Relaxed surfaces of Cu2SiSe3 (Cc)

Miller indices refer to the conventional cell with roughly a = 6.7 Å, b = 11.7 Å, c = 6.7 Å, beta = 108.5°. A slab's termination, or an adsorbate's site, needn't be the most stable one. Unless it was free, the lattice is the bulk crystal's, which may come from another functional.

A (110) slab (16 Cu, 24 Se and 8 Si atoms), relaxed in r2SCAN+rVV10 with the first 18 atoms held:
48
Lattice="6.718 0 0 -2.0861 13.1381 0 0 0 25.2319" pbc="T T F"
Si 6 1.058 10.654
Si 4.956 7.627 10.654
Se 4.831 5.346 11.392
Se 3.788 11.915 11.392
Cu 0.345 4.488 11.639
Cu -0.698 11.057 11.639
Se 0.314 2.208 12.298
Se -0.729 8.777 12.298
Cu 2.554 1.476 12.616
Cu 1.511 8.045 12.616
Se 1.541 5.752 13.274
Se 0.498 12.321 13.274
Cu 3.792 5.04 13.578
Cu 2.749 11.609 13.578
Se 3.784 2.74 14.215
Se 2.741 9.31 14.215
Cu 6.048 2.026 14.47
Cu 5.005 8.595 14.47
Se 4.651 4.171 7.58
Se 3.501 10.338 7.578
Cu 4.253 12.385 7.999
Cu -0.044 3.598 8.488
Se -0.82 7.613 8.626
Cu -1.09 9.967 8.564
Se 0.414 1.24 8.665
Cu 1.245 7.052 9.542
Se 0.529 11.32 9.545
Cu 2.431 0.475 9.571
Si 3.819 4.147 9.586
Se 1.616 4.762 9.584
Si 2.701 10.623 9.678
Se 3.839 1.943 10.605
Se 2.736 8.445 10.622
Se 5.069 6.324 15.158
Se 4.012 12.893 15.162
Si 0.495 5.555 15.273
Si -0.515 12.288 15.28
Se -0.468 9.989 15.91
Se 0.48 3.375 16.106
Si 2.761 2.686 16.247
Si 1.735 9.066 16.24
Cu 3.555 5.554 16.756
Cu 2.557 12.126 16.805
Se 2.605 0.354 16.94
Se 1.541 6.841 16.958
Cu 4.43 10.011 17.227
Se 3.751 3.584 17.973
Se 2.391 10.162 18.127

A (13-3) slab (24 Cu, 36 Se and 12 Si atoms), relaxed in r2SCAN+rVV10 with the first 24 atoms held:
72
Lattice="11.5516 0 0 3.8292 10.9988 0 0 0 23.9452" pbc="T T F"
Se 9.155 2.164 10.923
Se 9.169 7.593 10.943
Cu 7.285 0.675 11.011
Cu 11.044 0.721 10.966
Se 5.347 2.069 10.96
Cu 11.073 6.165 11.006
Cu 3.362 6.261 10.95
Se 5.384 7.536 11.011
Se 12.979 7.686 11.044
Si 3.477 0.813 11.08
Se 1.492 2.111 11.096
Si 7.297 6.34 11.061
Se 7.25 10.411 12.849
Cu 5.339 3.413 12.932
Cu 9.18 3.51 12.877
Se 3.436 4.842 12.869
Se 11.202 4.785 12.937
Cu 5.38 8.923 12.937
Cu 9.139 8.968 12.893
Se 14.994 10.317 12.886
Si 1.563 3.588 12.987
Se 7.246 4.934 12.97
Si 13.124 9.06 13.006
Se 11.14 10.358 13.023
Se 9.122 7.892 6.483
Se 5.215 1.997 6.74
Se 1.444 2.05 6.789
Se 5.431 7.371 6.835
Se 9.036 2.394 7.136
Se 13.025 7.569 7.416
Cu 10.398 6.411 7.619
Cu 7.629 6.621 7.685
Cu 7.133 1.163 7.826
Cu 11.018 1.274 7.791
Si 3.333 1.511 7.844
Si 3.6 6.808 7.968
Cu 9.238 8.445 8.734
Cu 5.086 3.106 8.835
Cu 1.537 3.203 8.865
Cu 5.017 8.564 8.861
Se 3.399 4.841 9.026
Se 14.914 10.291 9.047
Si 9.229 3.488 9.08
Se 11.143 4.754 9.056
Si 12.966 9.115 9.121
Se 10.987 10.192 9.101
Se 7.131 10.556 9.137
Se 7.243 4.835 9.213
Se 5.379 1.904 14.822
Se 9.213 2.068 14.79
Se 9.413 7.441 14.775
Se 13.091 7.755 14.848
Cu 11.093 0.592 14.932
Se 1.516 2.23 14.867
Si 7.438 6.326 14.947
Si 7.367 0.758 15.01
Cu 2.968 5.851 14.985
Se 5.474 7.671 14.96
Cu 3.5 0.31 15.057
Cu 11.396 5.876 15.069
Cu 5.293 3.892 16.043
Si 12.999 4.26 16.089
Cu 9.364 9.305 16.146
Si 5.751 9.712 16.07
Cu 9.263 3.938 16.181
Cu 13.414 9.723 16.157
Se 7.25 5.037 16.746
Se 11.289 10.522 16.865
Se 3.881 10.501 17.004
Se 3.39 4.808 17.073
Se 11.162 4.814 17.221
Se 7.554 10.317 17.211

A (112) slab (20 Cu, 30 Se and 10 Si atoms), relaxed in r2SCAN+rVV10 with the first 22 atoms held:
60
Lattice="6.718 0 0 -0.8977 14.7959 0 0 0 26.1342" pbc="T T F"
Cu 2.616 1.3 10.789
Se 3.754 3.417 10.8
Si 0.466 9.532 11.033
Se 1.545 11.638 11.188
Si 6 3.022 11.451
Se 0.314 5.016 11.677
Cu 3.777 11.255 11.995
Se 4.972 13.317 12.129
Cu 2.554 4.77 12.436
Se 3.784 6.806 12.547
Se 2.634 0.311 12.946
Cu 0.506 13.074 12.863
Cu 6.048 6.524 13.251
Se 0.468 8.641 13.262
Si 3.898 14.756 13.495
Se 5.874 2.066 13.65
Si 2.713 8.246 13.914
Se 3.746 10.241 14.14
Cu 1.388 1.683 14.457
Se 2.584 3.746 14.591
Cu 5.985 9.994 14.898
Se 0.498 12.03 15.009
Se 4.891 3.149 7.039
Se 2.889 11.414 7.456
Se 1.704 4.748 7.762
Cu 4.025 1.28 7.925
Se -0.426 13.089 8.097
Cu 0.134 3.154 8.369
Cu 2.213 9.526 8.446
Si 3.803 4.457 8.55
Se 4.843 6.447 8.654
Cu 4.84 11.437 8.835
Si 1.594 12.576 8.911
Cu 0.278 5.737 9.361
Se 2.783 14.462 9.43
Se 1.424 7.91 9.775
Cu 5.132 14.157 9.869
Se 0.351 1.568 10.096
Cu 3.762 7.737 10.302
Se 4.992 9.82 10.504
Se 5.953 5.462 15.343
Se 3.877 13.782 15.645
Cu 4.611 3.517 15.884
Si 1.391 5.17 15.922
Cu 2.705 11.403 15.983
Se 2.484 7.293 16.082
Si -0.613 13.446 16.397
Cu 3.644 0.793 16.625
Se 1.312 0.655 16.714
Cu 4.654 6.531 17.107
Se 5.692 8.793 17.075
Cu 1.292 9.091 17.121
Cu 0.21 2.595 17.431
Si 4.499 10.691 17.442
Se 4.701 2.295 18.038
Si 3.818 4.433 18.021
Se 1.449 4.479 18.118
Se 2.419 10.762 18.282
Se 5.716 12.404 18.389
Se 4.673 5.884 19.398

A (010) slab (8 Cu, 12 Se and 4 Si atoms), relaxed in r2SCAN+rVV10 with the first 8 atoms held:
24
Lattice="6.6449 0 0 -2.1091 6.3081 0 0 0 23.9782" pbc="T T F"
Se 3.296 2.381 10.999
Si 5.465 3.003 10.997
Cu 1.209 6.302 10.976
Se -1.055 5.399 11.069
Se 0 2.245 12.909
Cu 2.263 3.148 13.002
Se 2.242 5.535 12.98
Si 4.41 6.157 12.982
Se 3.365 2.313 6.773
Se -1.107 5.738 6.978
Si 2.861 0.381 7.791
Cu 5.138 3.557 7.755
Cu 2.277 2.789 8.82
Se 2.152 5.367 8.965
Cu 4.4 6.17 9.057
Se -0.076 2.303 9.165
Se -1.13 5.457 14.813
Cu 5.455 3.016 14.921
Se 3.206 2.213 15.013
Cu 1.222 5.944 15.158
Cu 6.192 0.403 16.223
Si 1.806 3.535 16.187
Se -0.052 2.584 17
Se 2.31 5.467 17.205

A (011) slab (16 Cu, 24 Se and 8 Si atoms), relaxed in r2SCAN+rVV10 with the first 19 atoms held:
48
Lattice="6.6449 0 0 -2.1091 13.2726 0 0 0 25.0871" pbc="T T F"
Cu 2.263 5.743 10.531
Se 2.229 10.404 10.698
Se 3.283 3.61 10.783
Cu 5.539 4.114 11.399
Cu 4.484 10.643 11.457
Se -1.055 8.512 11.593
Se -0.026 2.003 11.679
Si 2.142 2.3 12.225
Cu 1.209 9.023 12.344
Se 3.322 0.258 12.467
Se 2.242 6.896 12.62
Si 4.41 7.19 13.169
Cu 5.586 0.605 13.306
Se 5.551 5.267 13.473
Se 4.497 11.745 13.559
Cu 1.162 5.505 14.232
Cu 0.107 12.249 14.174
Se 2.268 3.375 14.368
Se 1.187 10.138 14.454
Se 4.423 3.977 6.868
Se 1.217 2.323 7.766
Se -0.181 8.394 7.776
Si 6.067 3.546 8.185
Cu 3.654 2.568 8.621
Se 4.332 0.253 8.695
Se 3.219 7.009 8.777
Cu -0.602 10.322 8.845
Cu 1.718 8.81 9.107
Cu 6.396 1.297 9.317
Si 5.327 7.316 9.405
Se -0.031 5.333 9.729
Se -1.094 12.237 9.918
Si 1.144 12.417 10.318
Si 3.337 10.471 15.117
Se 4.422 8.309 15.231
Se 5.645 1.823 15.359
Cu 4.727 4.096 15.39
Cu 0.074 8.45 15.493
Si 1.195 2.03 15.959
Cu -1.523 12.008 16.083
Cu 3.432 6.415 16.272
Cu 2.68 13.165 16.326
Se 2.381 0.17 16.443
Se 1.121 6.707 16.521
Si -0.136 4.877 16.865
Se 3.35 11.124 17.286
Se 4.443 4.891 17.682
Se 1.194 3.313 17.841

A (023) slab (24 Cu, 36 Se and 12 Si atoms), relaxed in r2SCAN+rVV10 with the first 27 atoms held:
72
Lattice="6.6449 0 0 1.2134 18.6178 0 0 0 25.7093" pbc="T T F"
Si 2.142 1.951 10.726
Se 4.535 18.513 10.661
Se 5.59 8.188 11.027
Cu 4.484 10.315 11.21
Cu 5.586 0.114 11.542
Se 1.174 16.585 11.474
Se 2.242 6.437 11.802
Cu 1.209 8.582 11.845
Se 4.51 14.863 12.12
Cu 3.43 16.992 12.158
Se 5.551 4.698 12.403
Si 4.41 6.646 12.388
Se 1.213 13.02 12.639
Si 6.678 15.076 12.704
Se 2.268 2.695 13.005
Cu 1.162 4.821 13.189
Se 4.497 11.092 13.452
Cu 3.477 13.238 13.521
Se 5.564 0.943 13.78
Cu 4.531 3.088 13.824
Se 1.187 9.369 14.098
Cu 6.752 11.498 14.136
Si 1.088 1.152 14.366
Se 3.442 17.822 14.381
Se 4.535 7.526 14.617
Si 3.356 9.582 14.683
Se 6.803 15.819 14.983
Se 4.372 0.428 6.965
Se 6.49 8.609 7.231
Se 2.349 17.316 7.693
Se 3.266 7.191 8.01
Cu 6.346 0.447 8.25
Cu 4.53 2.194 8.412
Se 5.556 15.66 8.363
Si 4.478 17.622 8.381
Cu 6.111 10.386 8.529
Cu 1.722 8.896 8.628
Se 6.491 5.305 8.654
Si 5.4 7.28 8.73
Se 2.202 13.662 8.946
Cu 1.178 15.819 9.165
Se 3.064 3.602 9.498
Cu 1.984 5.894 9.482
Cu 4.359 14.199 9.78
Se 5.563 12.065 9.915
Se 6.593 1.75 10.179
Cu 5.369 3.86 10.159
Si 1.151 12.273 10.349
Se 2.231 10.24 10.455
Se 1.118 5.595 15.398
Cu 5.63 18.031 15.468
Se 3.472 14.151 15.728
Cu 7.124 7.859 15.834
Se 4.517 4.132 16.006
Cu 2.63 16.401 16.111
Si 5.656 14.267 16.349
Cu 3.21 6.208 16.389
Se 1.116 2.085 16.484
Cu 2.389 12.244 16.46
Se 6.715 12.254 16.473
Cu 3.455 2.223 16.703
Se 3.428 10.179 16.933
Si 6.645 4.326 17.045
Cu 5.808 10.156 17.066
Cu 0.192 0.098 17.355
Si 2.27 8.133 17.584
Si 4.521 17.104 17.607
Se 4.523 0.406 17.695
Se 6.772 8.378 18.173
Se 5.786 15.342 18.352
Se 2.448 16.967 18.438
Se 3.64 6.837 18.643

A (13-2) slab (20 Cu, 30 Se and 10 Si atoms), relaxed in r2SCAN+rVV10 with the first 24 atoms held:
60
Lattice="8.6808 0 0 2.5341 11.2703 0 0 0 25.8325" pbc="T T F"
Se 1.785 3.014 10.935
Se 2.802 6.84 10.937
Se 3.594 10.542 10.858
Cu 2.821 0.827 11.244
Cu 3.584 4.592 11.168
Si 4.348 8.453 11.258
Se 8 5.633 12.131
Se 8.754 9.367 12.073
Se 7.084 1.888 12.254
Cu 10.529 10.904 12.444
Si 8.757 3.546 12.533
Cu 9.738 7.229 12.498
Se 3.731 0.754 13.439
Se 4.523 4.456 13.359
Se 5.248 8.198 13.437
Cu 6.284 6.012 13.746
Cu 7.047 9.776 13.67
Si 5.277 2.368 13.759
Se 1.002 3.281 14.575
Se 2.782 10.818 14.632
Se 1.866 7.073 14.756
Cu 2.777 4.818 14.946
Cu 1.986 1.143 14.999
Si 3.539 8.731 15.035
Se 4.062 10.373 6.556
Se 3.791 6.687 6.987
Se 2.694 2.909 7.471
Cu 4.811 8.705 7.93
Cu 2.995 0.045 7.972
Se 8.004 1.606 8.319
Si 3.666 4.867 8.284
Se 8.781 5.337 8.291
Se 9.522 9.004 8.331
Cu 2.807 10.602 8.53
Cu 2.017 6.723 8.631
Si 0.797 3.239 8.737
Se 4.581 0.367 9.622
Se 5.373 4.21 9.609
Se 6.162 8.004 9.769
Cu 6.313 1.997 9.907
Cu 7.119 5.776 9.908
Si 8.041 9.543 9.921
Se 6.121 2.122 15.916
Se 7.324 5.835 15.904
Se 8.106 9.678 15.866
Cu 7.423 0.034 16.445
Cu 8.144 3.484 16.418
Si 8.794 7.539 16.367
Cu 5.997 10.204 16.682
Cu 5.262 6.322 16.79
Se 4.448 8.497 17.093
Se 3.675 4.678 17.174
Se 2.704 1.078 17.304
Si 0.495 1.549 17.854
Si 4.616 2.662 17.853
Cu 1.564 5.124 18.028
Cu 2.347 9.128 17.989
Se 9.542 7.347 18.46
Se 8.696 3.539 18.735
Se 10.445 11.227 18.784

A (130) slab (16 Cu, 24 Se and 8 Si atoms), relaxed in r2SCAN+rVV10 with the first 18 atoms held:
48
Lattice="6.6513 0 0 3.1606 11.1109 0 0 0 27.776" pbc="T T F"
Si 3.057 8.706 11.936
Cu 1.055 1.225 12.031
Cu 2.103 4.835 11.97
Se 5.29 7.921 12.336
Se 4.373 4.22 12.376
Se 3.301 0.589 12.457
Si 4.275 2.301 13.559
Cu 6.487 9.591 13.583
Cu 5.429 5.899 13.694
Se 8.734 8.925 13.96
Se 6.508 1.592 14.082
Se 7.699 5.261 14.062
Si 7.601 3.344 15.248
Cu 2.108 6.974 15.343
Cu 3.156 10.584 15.282
Se 3.183 2.559 15.648
Se 5.427 9.969 15.688
Se 4.355 6.339 15.768
Se 2.073 4.581 7.278
Se 4.47 2.002 8.736
Cu 6.971 4.683 8.842
Se 6.795 9.473 8.774
Se 5.263 6.227 8.882
Si 2.729 3.346 9.042
Cu 2.967 5.719 9.214
Cu 4.932 10.282 9.695
Cu 4.881 3.998 10.032
Si 6.316 7.789 10.193
Cu 4.145 0.209 10.269
Se 1.032 3.126 10.559
Se 8.492 6.979 10.848
Se 9.667 10.668 10.794
Si 5.329 8.052 16.913
Cu 4.237 4.296 17.03
Cu 3.25 0.479 17.204
Se 6.583 3.6 17.234
Se 8.722 11.011 17.331
Se 7.576 7.368 17.371
Cu 1.541 5.12 18.009
Si 8.671 9.127 18.626
Cu 6.177 1.743 18.773
Se 4.261 8.338 18.943
Se 2.028 1.153 19.131
Se 3.461 4.74 19.238
Cu 5.907 10.071 19.505
Si 3.766 2.539 19.614
Se 7.79 9.215 20.603
Se 5.389 2.033 20.949

A (021) slab (12 Cu, 18 Se and 6 Si atoms), relaxed in r2SCAN+rVV10 with the first 12 atoms held:
36
Lattice="6.6449 0 0 1.2134 8.5956 0 0 0 26.3131" pbc="T T F"
Cu 4.372 0.959 11.355
Se 1.054 3.924 11.466
Cu 3.318 4.65 12.011
Se 6.606 7.618 12.282
Cu 2.216 8.294 12.703
Se 4.351 2.726 12.96
Si 6.519 3.181 13.384
Se 3.296 6.386 13.649
Si 5.465 6.844 14.07
Se 1.016 1.459 14.294
Cu 3.271 1.93 14.935
Se 6.645 4.989 14.958
Se 4.313 7.852 7.109
Se 1.979 2.594 7.797
Cu 6.15 8.515 8.307
Cu 1.339 4.643 8.458
Se 1.141 6.874 8.603
Cu 3.733 3.635 8.946
Si 3.359 7.297 8.989
Se 5.357 1.897 9.386
Si 0.927 2.2 9.744
Se 4.382 5.533 10.066
Cu 6.717 5.91 10.511
Se 2.084 0.4 10.739
Cu 2.233 5.553 15.614
Se 5.674 8.483 15.789
Cu 0.39 1.092 16.539
Se 3.481 3.768 16.512
Se 2.354 7.467 17.047
Cu 5.819 4.448 17.144
Si 2.211 2.307 17.592
Si 4.514 7.756 17.727
Cu 7.37 6.431 18.19
Se 6.779 2.627 18.326
Se 5.28 6.004 18.913
Se 3.443 1.026 19.022

A (11-2) slab (16 Cu, 24 Se and 8 Si atoms), relaxed in r2SCAN+rVV10 with the first 18 atoms held:
48
Lattice="6.718 0 0 -1.1884 11.5855 0 0 0 26.6411" pbc="T T F"
Si 1.525 4.081 11.253
Se 0.403 10.98 11.305
Cu -0.843 8.973 11.677
Se 5.997 4.427 11.932
Cu 4.797 2.324 12.22
Se 3.643 9.457 12.427
Se 2.557 2.839 12.829
Cu 2.604 7.276 12.766
Cu 1.573 0.707 13.282
Se 0.352 7.772 13.359
Se 6.027 1.158 13.893
Si 5.996 5.853 13.863
Se 3.835 6.135 14.45
Si 3.768 10.823 14.397
Cu 2.588 4.128 14.821
Se 1.523 11.169 15.077
Cu 0.322 9.065 15.365
Se 0.357 4.613 15.572
Se 1.58 5.844 6.736
Se -0.77 10.495 7.271
Se 4.931 4.357 7.807
Si 0.413 4.624 8.085
Si 4.94 9.242 8.715
Se 2.625 9.201 8.843
Cu 1.341 6.797 8.903
Cu 3.818 2.828 9.204
Se 1.394 2.829 9.282
Cu -1.022 11.426 9.431
Se 5.887 7.521 9.755
Cu 4.798 5.301 9.993
Se 4.884 0.95 10.194
Si 2.539 10.629 10.689
Se 2.619 5.994 10.76
Se 4.769 9.458 15.901
Cu 6.101 2.414 16.009
Se 3.791 2.891 16.508
Cu 3.807 7.264 16.539
Se 1.502 7.785 16.948
Si 2.752 0.941 17.09
Se 0.523 1.038 17.609
Cu 4.252 10.963 17.564
Si 0.269 5.97 17.657
Cu 3.384 4.623 18.019
Cu 1.953 9.586 18.225
Cu 0.887 3.099 18.407
Se 4.921 6.397 18.402
Se 3.738 0.055 18.956
Se 1.463 5.044 19.342

A (11-1) slab (12 Cu, 18 Se and 6 Si atoms), relaxed in r2SCAN+rVV10 with the first 12 atoms held:
36
Lattice="6.718 0 0 2.2432 7.4387 0 0 0 27.6478" pbc="T T F"
Cu 1.573 3.634 12.019
Cu 2.588 7.385 11.968
Se 4.831 0.703 12.443
Se 6.027 4.301 12.382
Si 4.956 2.773 13.651
Cu 6.036 6.308 13.672
Se 3.784 7.009 14
Se 2.711 3.374 14.12
Cu 1.511 1.59 15.271
Si 2.71 5.483 15.268
Se 5.989 2.314 15.605
Se 7.266 5.986 15.68
Se 2.421 7.333 7.193
Se 7.789 3.95 7.289
Cu 2.869 2.789 8.08
Cu 2.243 0.155 8.173
Cu 7.245 1.903 8.585
Si 8.306 5.751 8.595
Se 4.907 2.538 9.097
Se 6.066 6.385 9.354
Si 3.747 1.057 10.369
Cu 4.738 4.551 10.379
Se 2.54 5.399 10.648
Se 1.578 1.613 10.779
Cu 4.997 0.535 16.933
Cu 6.178 4.221 17.127
Se 2.785 1.368 17.235
Se 3.878 5.247 17.297
Cu 3.348 3.245 18.631
Si 4.004 7.318 18.598
Se 6.204 0.476 18.987
Se 7.611 4.067 19.051
Si 5.777 2.776 19.33
Cu 6.774 6.223 19.411
Se 4.838 6.835 20.528
Se 4.233 3.057 20.805

A (13-2) slab (20 Cu, 30 Se and 10 Si atoms), relaxed in r2SCAN+rVV10 with the first 24 atoms held:
60
Lattice="8.6808 0 0 2.5341 11.2703 0 0 0 25.8221" pbc="T T F"
Se 1.002 3.281 10.787
Se 2.782 10.818 10.845
Se 1.866 7.073 10.968
Cu 1.986 1.143 11.212
Cu 2.777 4.818 11.158
Si 3.539 8.731 11.247
Se 7.986 9.641 12.073
Se 6.177 2.113 12.15
Se 7.194 5.939 12.153
Cu 7.976 3.691 12.384
Si 8.74 7.553 12.473
Cu 9.747 11.196 12.459
Se 3.711 4.733 13.346
Se 4.465 8.466 13.289
Se 2.795 0.988 13.47
Si 4.467 2.646 13.749
Cu 5.449 6.328 13.713
Cu 6.24 10.003 13.66
Se 8.915 3.556 14.575
Se 9.64 7.298 14.652
Se 10.657 11.124 14.654
Cu 2.758 8.876 14.885
Si 0.988 1.467 14.975
Cu 1.995 5.111 14.961
Se 2.986 6.689 6.789
Se 3.684 10.476 6.845
Se 1.593 3.004 7.113
Si 3.49 8.532 7.937
Se 8.652 9.189 7.93
Cu 2.23 0.917 8.029
Cu 2.984 4.682 8
Se 8.099 5.727 8.251
Cu 10.015 7.298 8.443
Se 7.093 1.919 8.494
Cu 10.616 10.269 8.564
Si 8.773 3.593 8.698
Se 5.104 8.22 9.627
Se 3.824 0.697 9.716
Se 4.615 4.509 9.66
Cu 7.599 9.921 9.769
Si 5.36 2.37 9.918
Cu 6.433 6.056 9.884
Se 5.383 2.382 15.807
Se 7.313 9.977 15.835
Se 6.271 6.136 15.917
Si 7.884 7.782 16.267
Cu 7.353 3.838 16.384
Cu 6.646 0.313 16.469
Cu 3.361 2.964 16.813
Cu 5.238 10.254 16.801
Se 1.814 1.217 17.142
Se 3.666 8.617 17.111
Se 2.882 5.161 17.21
Si 8.212 1.716 17.805
Si 4.662 6.598 17.865
Cu 9.364 5.378 17.958
Cu 10.282 9.245 17.982
Se 8.615 7.597 18.356
Se 7.881 3.733 18.707
Se 7.083 0.068 18.805

A (13-2) slab (20 Cu, 30 Se and 10 Si atoms), relaxed in r2SCAN+rVV10 with the first 24 atoms held:
60
Lattice="8.6808 0 0 2.5341 11.2703 0 0 0 25.8221" pbc="T T F"
Se 1.002 3.281 10.787
Se 2.782 10.818 10.845
Se 1.866 7.073 10.968
Cu 1.986 1.143 11.212
Cu 2.777 4.818 11.158
Si 3.539 8.731 11.247
Se 7.986 9.641 12.073
Se 6.177 2.113 12.15
Se 7.194 5.939 12.153
Cu 7.976 3.691 12.384
Si 8.74 7.553 12.473
Cu 9.747 11.196 12.459
Se 3.711 4.733 13.346
Se 4.465 8.466 13.289
Se 2.795 0.988 13.47
Si 4.467 2.646 13.749
Cu 5.449 6.328 13.713
Cu 6.24 10.003 13.66
Se 8.915 3.556 14.575
Se 9.64 7.298 14.652
Se 10.657 11.124 14.654
Cu 2.758 8.876 14.885
Si 0.988 1.467 14.975
Cu 1.995 5.111 14.961
Se 2.976 6.696 6.799
Se 3.693 10.5 6.844
Se 1.567 3.035 7.087
Si 3.488 8.549 7.92
Cu 2.219 0.97 8.011
Cu 2.998 4.667 7.981
Se 8.625 9.311 8.076
Se 8.107 5.755 8.254
Cu 9.991 7.402 8.405
Se 7.097 1.937 8.495
Cu 10.651 10.302 8.554
Si 8.768 3.622 8.695
Se 5.127 8.215 9.63
Se 3.802 0.702 9.694
Se 4.612 4.505 9.658
Cu 7.193 9.704 9.823
Si 5.356 2.365 9.912
Cu 6.437 6.05 9.883
Se 5.378 2.379 15.81
Se 7.311 9.973 15.838
Se 6.272 6.131 15.92
Si 7.883 7.777 16.266
Cu 7.347 3.825 16.386
Cu 6.641 0.312 16.466
Cu 3.359 2.962 16.818
Cu 5.234 10.251 16.802
Se 1.812 1.216 17.142
Se 3.663 8.613 17.11
Se 2.881 5.158 17.215
Si 8.21 1.72 17.804
Si 4.663 6.597 17.877
Cu 9.367 5.38 17.966
Cu 10.281 9.246 17.981
Se 8.618 7.597 18.356
Se 7.882 3.736 18.709
Se 7.083 0.07 18.801

A (010) slab (12 Cu, 18 Se and 6 Si atoms), relaxed in r2SCAN+rVV10 with the first 18 atoms held:
36
Lattice="6.6449 0 0 -2.1091 6.3081 0 0 0 29.8171" pbc="T T F"
Se 3.296 2.381 10.999
Si 5.465 3.003 10.997
Se -1.055 5.399 11.069
Se 0 2.245 12.909
Cu 2.263 3.148 13.002
Se 2.242 5.535 12.98
Si 4.41 6.157 12.982
Cu 5.539 3.138 14.847
Se -1.094 5.511 14.819
Se 3.283 2.357 14.998
Cu 1.162 6.292 14.97
Se -0.026 2.381 16.838
Si 2.142 3.003 16.835
Cu 4.531 6.302 16.815
Se 2.268 5.399 16.908
Se 3.322 2.245 18.748
Se -1.081 5.535 18.818
Si 1.088 6.157 18.821
Se 3.379 2.299 6.767
Se -1.103 5.735 6.985
Cu 5.148 3.55 7.746
Si 2.866 0.376 7.801
Cu 2.28 2.75 8.813
Se 2.172 5.333 8.924
Cu 4.401 6.171 9.063
Se -0.076 2.298 9.166
Cu 1.263 6.294 10.901
Cu -1.005 3.14 18.916
Se 2.192 5.452 20.651
Cu 2.133 3.017 20.754
Se -0.096 2.179 20.893
Cu 4.548 5.904 21.004
Si 5.134 3.53 22.016
Cu 2.88 0.396 22.071
Se 3.274 2.581 22.832
Se -0.998 5.453 23.05
